Relaxed structures from a DFT study of these cases:
- an O vacancy with added H near the interface of amorphous Al2O3 on amorphous InGaZnO4
- an O vacancy near the interface of amorphous Al2O3 on amorphous InGaZnO4

They can include metastable forms and reference structures, such as a clean host or a free molecule. Learned potentials proposed many of the starting structures, and made any amorphous part.

A periodic cell (Al52Ga20HIn20O157Zn20, charge +1), relaxed in r2SCAN:
270
Lattice="11 0 0 0 11 0 0 0 25.6374" pbc="T T T"
O 0.308 9.968 0.131
O 7.689 9.619 0.165
Ga 8.257 3.777 0.371
In 2.542 4.058 0.486
O 5.729 7.24 0.516
Zn 3.557 0.655 0.696
Zn 7.315 0.415 0.924
In 3.626 7.671 0.958
O 1.456 7.767 1
Ga 5.692 5.399 1.099
O 8.898 5.375 1.062
O 3.837 5.531 1.144
In 9.47 9.133 1.07
O 5.953 3.367 1.167
In 10.934 6.202 1.184
O 3.353 9.882 1.494
O 3.102 2.335 1.605
O 9.086 2.66 1.601
O 0.422 0.982 1.69
Zn 10.997 2.916 1.669
Zn 1.479 9.718 1.809
O 0.936 4.528 2.117
O 5.855 0.384 2.3
O 8.764 10.731 2.364
O 9.658 7.578 2.508
Ga 5.792 2.209 2.559
O 6.367 5.654 2.85
Zn 8.419 5.892 2.968
O 4.306 7.783 2.995
Ga 10.364 0.358 3.065
Ga 2.831 2.118 3.414
O 0.372 9.765 3.429
In 4.264 9.947 3.437
Zn 8.866 2.938 3.529
O 1.049 6.779 3.595
O 7.154 2.18 3.807
O 4.58 2.763 3.863
Ga 1.32 4.941 3.948
O 2.856 0.411 4.026
Zn 4.984 4.788 4.008
Ga 10.73 8.02 3.979
In 7.353 0.014 4.16
O 9.382 4.633 4.21
Zn 2.879 7.193 4.191
O 1.557 3.069 4.271
In 6.024 7.415 4.299
O 10.094 1.526 4.441
O 6.003 9.476 4.434
O 3.183 5.26 4.534
O 7.939 6.961 4.964
Zn 1.596 10.254 5.002
O 2.959 8.899 5.078
O 8.782 10.109 5.408
Ga 5.694 2.509 5.498
O 6.167 4.31 5.512
Zn 0.125 3.027 5.64
O 10.672 8.192 5.772
O 6.545 0.969 5.933
O 0.846 4.995 5.866
In 8.304 5.05 5.941
O 5.032 6.891 6.105
In 9.771 0.599 6.444
In 2.782 4.195 6.429
O 4.11 2.446 6.574
In 8.65 8.31 6.582
O 0.838 10.82 6.711
Zn 0.272 6.593 6.76
In 3.849 8.366 6.923
O 9.713 2.695 6.985
Zn 2.693 1.012 7.091
O 1.486 2.622 7.139
Zn 5.667 5.469 7.333
O 4.113 10.483 7.324
O 9.386 6.372 7.38
O 1.742 7.73 7.609
In 6.301 10.902 7.675
O 7.408 4.475 7.756
O 7.015 8.912 7.815
Ga 0.796 9.339 7.856
O 8.408 0.472 8.088
O 4.019 4.599 8.102
In 8.056 2.595 8.451
Ga 4.385 2.753 8.527
O 6.041 1.909 8.628
O 10.097 9.087 8.602
In 0.221 3.11 8.751
Zn 8.48 5.575 8.989
O 3.24 1.272 9.12
O 4.171 8.394 9.05
O 5.954 6.171 9.238
Ga 3.814 10.297 9.226
O 1.909 9.83 9.339
O 9.403 3.87 9.589
Zn 2.249 7.67 9.579
O 10.822 1.258 9.682
In 6.29 8.206 9.653
In 9.277 10.912 9.933
O 1.707 3.907 9.967
O 5.556 10.505 9.969
Zn 1.528 0.565 10.091
Ga 9.991 7.909 10.097
Ga 4.661 5.295 10.188
O 8.324 7.077 10.243
O 4.569 3.414 10.378
O 0.513 6.968 10.407
Zn 6.045 1.44 10.596
O 8.008 1.526 10.577
O 3.198 6.409 10.733
Ga 2.88 2.957 11.106
O 9.784 9.372 11.287
In 9.248 2.875 11.538
In 1.284 5.357 11.56
O 2.167 1.372 11.7
O 3.367 9.323 11.843
Zn 7.509 6.206 11.902
Ga 4.221 7.502 11.945
O 5.882 8.479 11.937
O 5.43 5.902 11.954
O 10.952 3.772 12.156
Zn 5.039 10.364 12.188
O 5.187 1.296 12.33
O 8.093 4.446 12.393
O 2.806 4.141 12.5
O 10.134 1.2 12.791
Ga 9.785 8.814 13.03
Ga 0.972 1.272 13.061
O 8.278 7.649 13.214
Zn 4.314 4.899 13.257
Ga 2.276 9.07 13.309
O 0.553 8.196 13.448
O 3.253 7.289 13.497
Ga 6.67 8.424 13.706
Ga 5.857 2.049 13.815
O 0.796 5.501 13.784
Al 0.061 3.945 13.891
O 1.49 10.717 13.906
O 7.698 2.183 13.972
O 6.292 10.189 14.033
Al 7.858 3.991 14.058
O 5.792 3.9 14.164
O 0.994 2.539 14.396
O 9.463 9.874 14.484
In 9.309 1.001 14.707
Al 0.699 6.928 14.703
O 9.545 3.849 14.84
O 7.471 5.423 15.1
O 5.669 7.593 15.129
O 3.064 9.167 15.146
O 4.075 5.601 15.333
Al 3.694 7.437 15.281
O 5.293 1.367 15.508
Al 5.747 5.165 15.584
O 10.195 7.17 15.586
Al 1.872 10.379 15.616
Al 6.243 10.86 15.642
O 1.996 6.753 15.874
Al 9.747 8.906 15.928
O 3.04 3.294 15.979
Al 8.633 6.423 16.026
Al 2.485 4.99 16.132
O 7.907 0.223 16.186
Al 1.364 2.447 16.16
O 8.12 8.158 16.274
O 0.376 9.608 16.343
O 2.192 0.903 16.377
O 10.474 1.823 16.505
O 0.709 4.191 16.48
Al 4.487 2.558 16.587
Al 9.842 3.575 16.677
Al 6.403 8.021 16.8
O 5.559 9.726 16.81
O 5.662 3.892 16.912
O 8.081 2.854 17.18
O 8.967 5.147 17.234
O 4.029 7.618 17.303
O 6.644 6.241 17.35
Al 8.073 1.185 17.63
Al 7.26 4.382 17.591
Al 4.149 9.289 17.74
O 2.649 10.063 17.767
O 2.61 5.166 17.919
Al 0.861 9.509 18.041
O 4.168 1.719 18.18
O 1.504 2.444 18.197
Al 2.477 0.864 18.251
Al 2.718 6.861 18.274
O 6.627 0.606 18.503
Al 1.107 4.269 18.468
O 10.251 3.452 18.555
O 1.376 7.945 18.642
O 6.787 8.43 18.579
O 10.139 9.008 18.599
Al 10.818 1.762 18.715
O 0.742 0.127 18.819
O 9.27 0.763 18.841
O 0.107 5.711 18.86
Al 7.234 6.751 19.078
Al 9.454 5.007 19.22
O 7.449 4.756 19.331
Al 10.691 7.373 19.295
Al 5.453 1.63 19.364
O 8.948 6.797 19.415
Al 6.442 10.002 19.357
O 4.663 9.36 19.542
Al 9.417 10.203 19.68
O 3.448 6.739 19.943
O 2.759 0.301 20.219
O 1.813 4.224 20.301
O 5.978 6.487 20.342
O 6.102 2.864 20.439
O 7.838 9.947 20.461
O 0.333 1.883 20.551
Al 4.777 7.783 20.614
Al 0.999 0.255 20.682
O 5.509 0.455 20.709
Al 6.184 4.699 20.755
O 9.75 4.654 20.961
Al 2.941 5.399 20.959
O 0.185 7.335 21.02
O 10.498 10.28 21.028
Al 4.04 10.414 21.053
Al 1.259 3.015 21.451
O 4.387 4.559 21.59
O 3.265 8.629 21.741
Al 6.631 1.72 21.832
Al 0.042 5.656 21.822
O 5.747 8.802 21.846
Al 1.579 7.868 22.015
Al 7.395 9.577 22.148
O 1.936 6.139 22.231
O 8.247 2.422 22.258
O 7.134 4.959 22.289
O 1.2 0.059 22.448
O 2.668 2.372 22.414
Al 8.81 4.269 22.423
O 0.472 3.989 22.656
Al 10.564 10.186 22.831
O 4.005 10.876 22.843
O 6.952 0.165 22.886
Al 4.096 3.327 22.858
O 8.962 9.107 22.912
O 5.559 2.369 23.088
O 9.746 5.972 23.058
Al 2.522 0.778 23.258
O 0.585 8.687 23.255
O 4.891 6.71 23.382
Al 4.221 8.525 23.368
Al 6.525 5.883 23.68
H 4.151 6.162 23.689
Al 9.267 7.513 23.743
Al 5.462 0.086 23.895
Al 8.78 1.83 23.865
O 10.07 0.601 24.029
O 7.498 7.297 24.086
O 9.306 3.622 24.18
Al 0.08 3.997 24.352
O 5.429 9.362 24.39
O 2.871 8.248 24.507
O 4.037 3.661 24.578
O 2.172 0.639 24.918
Al 5.705 2.818 25.026
O 6.579 4.681 24.975
Al 1.053 8.436 24.99
O 7.535 2.019 25.144
O 0.966 5.247 25.17
O 10.215 7.699 25.233
Al 6.627 8.385 25.242
O 5.153 1.071 25.282
O 0.543 2.628 25.33
Al 0.478 0.802 25.474

A periodic cell (Al52Ga20HIn20O157Zn20, charge +3), relaxed in r2SCAN:
270
Lattice="11 0 0 0 11 0 0 0 25.6374" pbc="T T T"
O 7.676 9.605 0.196
O 0.3 9.963 0.162
Ga 8.284 3.776 0.364
In 2.552 4.047 0.487
O 5.73 7.239 0.535
Zn 3.554 0.648 0.682
Zn 7.217 0.388 0.876
In 3.63 7.665 0.949
O 1.459 7.766 1.018
Ga 5.694 5.395 1.102
O 8.909 5.372 1.085
In 9.464 9.134 1.072
O 5.948 3.362 1.191
O 3.838 5.522 1.17
In 10.94 6.2 1.179
O 3.359 9.884 1.514
O 3.102 2.322 1.613
O 9.1 2.671 1.619
O 0.429 0.984 1.702
Zn 0.009 2.916 1.657
Zn 1.485 9.724 1.811
O 0.929 4.525 2.142
O 5.858 0.373 2.345
O 8.767 10.715 2.393
O 9.66 7.581 2.518
Ga 5.807 2.204 2.575
O 6.369 5.657 2.866
Zn 8.427 5.881 2.971
O 4.319 7.781 2.998
Ga 10.364 0.36 3.063
Ga 2.843 2.105 3.417
O 0.38 9.767 3.436
In 4.275 9.943 3.442
Zn 8.87 2.936 3.53
O 1.053 6.772 3.614
O 7.166 2.167 3.827
O 4.591 2.751 3.876
O 2.871 0.405 4.045
Zn 4.991 4.772 4.008
Ga 1.334 4.935 3.953
Ga 10.741 8.023 3.971
In 7.362 0.002 4.16
O 9.361 4.625 4.238
Zn 2.885 7.185 4.171
O 1.597 3.066 4.308
In 6.023 7.409 4.292
O 6.01 9.467 4.45
O 10.107 1.515 4.457
O 3.195 5.255 4.535
O 7.928 6.962 4.976
Zn 1.604 10.248 4.998
O 2.957 8.886 5.068
O 8.783 10.108 5.43
Ga 5.706 2.49 5.506
O 6.17 4.296 5.52
Zn 0.129 3.012 5.645
O 10.659 8.176 5.761
O 0.851 4.978 5.871
In 8.28 5.054 5.949
O 6.575 0.961 5.951
O 5.042 6.884 6.1
In 2.786 4.142 6.396
In 9.771 0.593 6.458
O 4.124 2.408 6.573
In 8.661 8.302 6.589
Zn 0.276 6.585 6.739
O 0.828 10.8 6.695
In 3.85 8.354 6.903
O 9.719 2.673 6.993
Zn 2.713 0.997 7.099
O 1.487 2.591 7.142
Zn 5.649 5.455 7.347
O 4.113 10.461 7.292
O 9.39 6.359 7.373
O 1.739 7.731 7.584
In 6.318 10.882 7.679
O 7.414 4.468 7.763
O 7.029 8.881 7.803
Ga 0.803 9.34 7.86
O 4.002 4.577 8.049
O 8.422 0.454 8.102
In 8.062 2.583 8.461
Ga 4.397 2.757 8.534
O 6.055 1.915 8.64
O 10.1 9.078 8.579
In 0.235 3.083 8.768
Zn 8.497 5.556 8.996
O 4.173 8.377 9.021
O 3.282 1.235 9.114
O 5.934 6.16 9.24
Ga 3.84 10.277 9.199
O 1.926 9.81 9.327
O 10.894 1.177 9.568
O 9.413 3.84 9.591
Zn 2.251 7.65 9.553
In 6.279 8.195 9.645
O 5.633 10.462 9.846
In 9.319 10.928 9.943
O 1.707 3.917 9.957
Zn 1.589 0.543 10.113
Ga 9.982 7.908 10.079
O 8.316 7.08 10.212
Ga 4.673 5.307 10.254
O 4.551 3.435 10.364
O 0.496 6.955 10.356
Zn 6.07 1.358 10.586
O 8.033 1.509 10.567
O 3.195 6.43 10.732
Ga 2.877 2.989 11.123
O 9.76 9.372 11.258
In 9.211 2.876 11.585
In 1.262 5.368 11.554
O 2.173 1.399 11.7
O 3.375 9.364 11.846
Zn 7.508 6.235 11.911
Ga 4.216 7.528 11.946
O 5.88 8.5 11.91
O 5.426 5.923 11.972
O 10.957 3.738 12.134
O 5.208 1.295 12.307
Zn 5.003 10.373 12.335
O 8.086 4.475 12.375
O 2.813 4.191 12.492
O 10.131 1.179 12.76
Ga 9.781 8.848 13.023
Ga 0.965 1.29 13.058
O 8.274 7.682 13.176
Zn 4.299 4.937 13.318
Ga 2.266 9.092 13.308
O 0.543 8.221 13.407
O 3.245 7.307 13.485
O 0.72 5.538 13.706
Ga 6.668 8.421 13.705
Ga 5.86 2.083 13.799
O 7.709 2.201 13.899
Al 0.042 3.96 13.875
O 1.488 10.738 13.901
Al 7.833 4.022 14.048
O 6.251 10.183 14.028
O 5.81 3.926 14.163
O 0.993 2.566 14.377
O 9.451 9.894 14.476
In 9.305 1.025 14.701
Al 0.68 6.944 14.665
O 9.527 3.857 14.82
O 7.475 5.471 15.068
O 5.665 7.597 15.12
O 3.055 9.181 15.129
O 4.079 5.617 15.334
Al 3.671 7.449 15.282
O 5.285 1.387 15.479
Al 5.765 5.239 15.627
O 10.189 7.193 15.56
Al 1.87 10.396 15.62
Al 6.221 10.875 15.639
O 1.979 6.746 15.818
Al 9.743 8.925 15.926
O 3.035 3.313 15.971
Al 8.639 6.436 16.018
Al 1.357 2.463 16.148
Al 2.48 5.005 16.139
O 7.886 0.241 16.163
O 8.117 8.171 16.265
O 0.373 9.62 16.337
O 2.192 0.924 16.366
O 10.466 1.833 16.467
O 0.699 4.206 16.462
Al 4.484 2.578 16.577
Al 9.835 3.582 16.666
Al 6.404 8.041 16.795
O 5.545 9.731 16.802
O 5.665 3.904 16.904
O 8.079 2.852 17.167
O 8.953 5.152 17.222
O 6.617 6.244 17.324
O 3.998 7.627 17.296
Al 8.065 1.183 17.623
Al 7.259 4.369 17.594
Al 4.14 9.293 17.746
O 2.644 10.077 17.751
O 2.596 5.185 17.919
Al 0.858 9.516 18.037
Al 2.473 0.88 18.24
O 4.168 1.732 18.173
O 1.492 2.456 18.191
Al 2.718 6.869 18.308
O 6.621 0.606 18.501
O 10.242 3.457 18.547
Al 1.098 4.278 18.468
O 6.775 8.43 18.572
O 10.134 9.012 18.589
Al 10.813 1.771 18.73
O 1.375 7.956 18.652
O 0.74 0.135 18.817
O 9.268 0.765 18.83
O 0.1 5.716 18.863
Al 7.222 6.75 19.072
Al 9.448 5.013 19.22
O 7.44 4.761 19.327
Al 10.683 7.38 19.295
Al 5.448 1.633 19.365
O 8.938 6.801 19.405
Al 6.438 10.003 19.358
O 4.658 9.358 19.548
Al 9.414 10.205 19.673
O 3.449 6.735 19.965
O 2.757 0.306 20.224
O 1.812 4.228 20.308
O 5.978 6.488 20.349
O 6.1 2.865 20.452
O 7.836 9.942 20.459
O 0.328 1.884 20.556
Al 4.779 7.784 20.627
Al 0.995 0.254 20.679
O 5.51 0.456 20.714
Al 6.185 4.701 20.763
O 9.74 4.661 20.963
Al 2.941 5.394 20.979
O 0.175 7.337 21.025
O 10.493 10.277 21.025
Al 4.036 10.418 21.053
Al 1.259 3.014 21.453
O 4.388 4.556 21.619
Al 6.635 1.717 21.833
Al 0.038 5.655 21.82
O 3.26 8.63 21.755
O 5.745 8.805 21.859
Al 1.573 7.868 22.012
Al 7.398 9.575 22.145
O 1.928 6.139 22.244
O 8.247 2.426 22.275
O 7.132 4.95 22.305
O 2.662 2.371 22.431
Al 8.812 4.268 22.429
O 1.189 0.056 22.451
O 0.461 3.983 22.658
Al 10.561 10.179 22.827
O 6.969 0.164 22.893
Al 4.099 3.31 22.871
O 8.962 9.103 22.924
O 4.001 10.872 22.853
O 5.552 2.327 23.113
O 9.753 5.962 23.076
Al 2.512 0.77 23.256
O 0.586 8.683 23.27
O 4.895 6.717 23.402
Al 4.222 8.539 23.373
Al 6.525 5.878 23.689
H 4.143 6.166 23.672
Al 9.271 7.508 23.749
Al 5.466 0.1 23.884
Al 8.778 1.82 23.873
O 10.073 0.596 24.052
O 7.502 7.288 24.104
O 9.31 3.616 24.209
Al 0.088 3.995 24.352
O 5.432 9.372 24.4
O 2.881 8.258 24.537
O 4.049 3.633 24.6
O 2.17 0.619 24.923
Al 5.716 2.809 25.046
O 6.586 4.682 25.002
Al 1.058 8.438 24.999
O 7.541 2.021 25.165
O 0.976 5.237 25.188
Al 6.62 8.378 25.24
O 5.2 1.039 25.328
O 0.566 2.629 25.338
O 10.212 7.696 25.253
Al 0.474 0.798 25.472

A periodic cell (Al52Ga20HIn20O157Zn20, charge +3), relaxed in r2SCAN:
270
Lattice="11 0 0 0 11 0 0 0 25.6374" pbc="T T T"
O 7.568 9.454 0.169
O 0.234 9.97 0.218
O 5.608 7.181 0.351
In 2.569 4.044 0.509
Zn 3.528 0.628 0.682
Ga 8.092 3.585 0.702
Zn 7.056 0.193 0.872
Ga 5.72 5.418 0.987
In 3.588 7.638 0.964
O 8.999 5.19 1.085
O 1.432 7.738 1.064
In 9.362 9.072 1.113
O 6.086 3.288 1.196
O 3.866 5.473 1.234
In 10.963 6.149 1.204
O 3.327 9.865 1.516
O 3.123 2.307 1.613
O 0.429 0.98 1.74
Zn 10.95 2.921 1.68
O 9.073 2.525 1.825
Zn 1.454 9.752 1.843
O 0.962 4.481 2.146
O 5.783 0.326 2.376
O 8.699 10.645 2.403
O 9.623 7.502 2.529
Ga 5.768 2.15 2.597
O 6.397 5.654 2.771
Ga 10.296 0.35 3.044
Zn 8.429 5.834 2.961
O 4.322 7.758 2.992
Ga 2.807 2.083 3.417
O 0.315 9.741 3.437
In 4.238 9.918 3.457
O 1.035 6.738 3.613
Zn 8.848 2.878 3.723
O 7.112 2.121 3.863
O 4.559 2.746 3.866
Zn 4.994 4.765 3.934
O 2.824 0.381 4.034
Ga 1.336 4.909 3.968
Ga 10.716 7.984 3.972
Zn 2.877 7.16 4.175
In 7.331 10.967 4.219
O 1.567 3.04 4.32
O 9.347 4.618 4.264
In 6.012 7.389 4.305
O 10.089 1.451 4.494
O 3.199 5.232 4.517
O 5.967 9.446 4.481
O 7.906 6.962 4.997
Zn 1.552 10.22 4.996
O 2.927 8.868 5.056
Ga 5.699 2.495 5.509
O 6.165 4.305 5.473
O 8.758 10.09 5.472
Zn 0.14 2.995 5.691
O 10.641 8.15 5.757
O 0.863 4.973 5.884
O 6.558 0.962 5.989
In 8.263 5.068 5.968
O 5.011 6.877 6.104
In 2.795 4.141 6.402
In 9.769 0.569 6.497
O 4.121 2.407 6.573
In 8.657 8.291 6.624
O 0.821 10.787 6.706
Zn 0.275 6.58 6.755
In 3.836 8.363 6.904
O 9.709 2.663 6.998
Zn 2.709 0.996 7.113
O 1.49 2.592 7.17
O 4.093 10.46 7.298
Zn 5.633 5.47 7.364
O 9.385 6.348 7.392
O 1.734 7.741 7.589
In 6.309 10.88 7.712
O 7.388 4.466 7.763
O 7.016 8.875 7.821
Ga 0.802 9.346 7.893
O 4 4.575 8.047
O 8.412 0.453 8.13
In 8.054 2.584 8.472
Ga 4.389 2.764 8.551
O 10.091 9.077 8.585
O 6.049 1.925 8.66
In 0.234 3.087 8.8
Zn 8.476 5.552 9.015
O 4.17 8.382 9.023
O 3.282 1.236 9.123
Ga 3.832 10.278 9.214
O 5.933 6.159 9.256
O 1.922 9.816 9.352
O 10.899 1.164 9.557
O 9.399 3.838 9.598
Zn 2.257 7.65 9.557
In 6.274 8.196 9.667
O 5.628 10.47 9.85
O 1.716 3.93 9.964
In 9.314 10.94 9.971
Zn 1.594 0.554 10.139
Ga 9.977 7.917 10.098
O 8.313 7.085 10.223
Ga 4.687 5.316 10.3
O 0.495 6.964 10.343
O 4.545 3.448 10.378
Zn 6.062 1.369 10.601
O 8.028 1.516 10.587
O 3.203 6.447 10.744
Ga 2.876 3.011 11.154
O 9.757 9.383 11.273
In 9.198 2.88 11.616
In 1.258 5.389 11.551
O 2.169 1.42 11.718
Zn 7.516 6.259 11.937
O 5.884 8.511 11.912
O 3.38 9.393 11.855
O 5.432 5.941 11.995
Ga 4.216 7.552 11.958
O 10.963 3.734 12.115
O 5.197 1.32 12.314
O 8.097 4.499 12.386
Zn 5.003 10.395 12.36
O 2.817 4.231 12.505
O 10.136 1.194 12.797
Ga 0.973 1.31 13.092
Ga 9.784 8.885 13.05
O 8.282 7.708 13.19
Ga 2.274 9.133 13.328
Zn 4.289 4.979 13.364
O 0.549 8.264 13.403
O 3.257 7.329 13.494
O 0.656 5.586 13.661
Ga 6.67 8.432 13.718
Ga 5.858 2.121 13.798
O 7.711 2.221 13.889
Al 0.041 3.986 13.853
O 1.503 10.771 13.94
O 6.266 10.202 14.009
Al 7.828 4.044 14.057
O 5.82 3.96 14.17
O 1.027 2.626 14.368
O 9.443 9.917 14.512
Al 0.672 6.976 14.647
In 9.3 1.053 14.739
O 9.538 3.851 14.816
O 7.495 5.499 15.07
O 5.692 7.594 15.137
O 3.091 9.221 15.119
Al 3.673 7.486 15.298
O 4.096 5.662 15.364
O 5.286 1.41 15.468
O 10.188 7.223 15.557
Al 6.223 10.894 15.62
Al 5.788 5.306 15.661
Al 1.911 10.427 15.669
O 1.978 6.784 15.781
O 3.059 3.385 15.988
Al 8.646 6.468 16.024
Al 9.752 8.948 15.964
Al 1.396 2.53 16.133
O 7.871 0.27 16.179
Al 2.5 5.078 16.177
O 2.229 0.996 16.346
O 8.125 8.189 16.324
O 0.393 9.629 16.342
O 10.535 1.874 16.48
O 0.731 4.264 16.469
Al 4.497 2.609 16.569
Al 9.863 3.602 16.652
Al 6.399 8.074 16.834
O 5.559 9.738 16.75
O 5.69 3.92 16.895
O 8.102 2.835 17.156
O 8.969 5.161 17.201
O 6.62 6.24 17.339
O 3.997 7.684 17.308
Al 7.284 4.344 17.588
Al 7.991 1.176 17.67
Al 4.149 9.376 17.718
O 2.613 10.117 17.657
O 2.622 5.284 17.953
Al 0.884 9.529 18.042
Al 2.481 0.931 18.225
O 4.177 1.76 18.154
O 1.519 2.506 18.192
Al 2.811 6.946 18.432
O 10.27 3.498 18.522
Al 1.142 4.328 18.476
O 6.599 0.563 18.592
Al 10.826 1.805 18.635
O 6.699 8.399 18.635
O 10.148 9.023 18.553
O 0.731 0.167 18.797
O 9.291 0.816 18.784
O 1.427 8.015 18.788
O 0.132 5.764 18.857
Al 9.479 5.045 19.145
Al 7.223 6.736 19.067
O 7.524 4.687 19.318
Al 10.671 7.409 19.301
Al 5.412 1.608 19.378
O 8.938 6.804 19.359
O 4.548 9.586 19.433
Al 6.354 9.902 19.556
Al 9.462 10.266 19.614
O 3.562 6.77 20.075
O 2.717 0.458 20.196
O 1.906 4.245 20.303
O 6.12 6.368 20.425
O 7.923 10.072 20.422
O 6.082 2.854 20.467
O 0.31 1.952 20.558
Al 0.981 0.324 20.66
O 5.399 0.524 20.808
Al 6.301 4.631 20.807
O 9.832 4.644 20.902
Al 3.918 10.409 20.949
Al 4.941 7.534 20.972
O 10.543 10.274 20.987
Al 2.948 5.437 21.056
O 10.99 7.364 21.068
Al 1.329 3.041 21.434
O 5.911 8.975 21.413
O 2.976 8.897 21.724
Al 6.542 1.612 21.81
O 4.399 4.626 21.757
Al 10.981 5.675 21.878
Al 1.427 7.958 21.94
Al 8.882 3.715 22.001
O 8.292 2.049 22.093
Al 7.454 9.649 22.061
O 7.39 4.679 22.245
O 1.825 6.235 22.197
O 1.16 0.122 22.458
O 2.708 2.404 22.48
O 0.522 4.014 22.645
O 4.619 7.194 22.747
Al 10.545 10.253 22.794
O 6.921 0.123 22.924
O 8.946 9.204 22.904
O 3.939 10.815 22.921
Al 4.149 3.345 22.95
O 5.609 2.344 23.146
H 4.397 6.319 23.074
O 9.718 6.023 23.2
Al 2.486 0.812 23.283
O 0.415 8.664 23.306
Al 3.875 8.77 23.374
Al 9.435 7.696 23.72
Al 8.753 1.746 23.846
O 9.246 3.59 23.841
Al 7.917 5.424 23.798
Al 5.451 0.003 23.891
O 10.047 0.553 24.047
O 7.686 7.179 24.096
O 5.399 9.26 24.229
Al -0.001 3.97 24.307
O 2.727 8.373 24.612
O 4.138 3.58 24.699
O 2.112 0.698 24.951
Al 5.796 2.728 25.024
O 6.865 4.611 25.046
Al 6.588 8.218 25.032
Al 0.963 8.461 25.071
O 7.603 1.961 25.184
O 0.959 5.149 25.188
O 5.249 0.947 25.346
O 0.279 2.59 25.339
O 10.212 7.694 25.327
Al 0.399 0.79 25.502
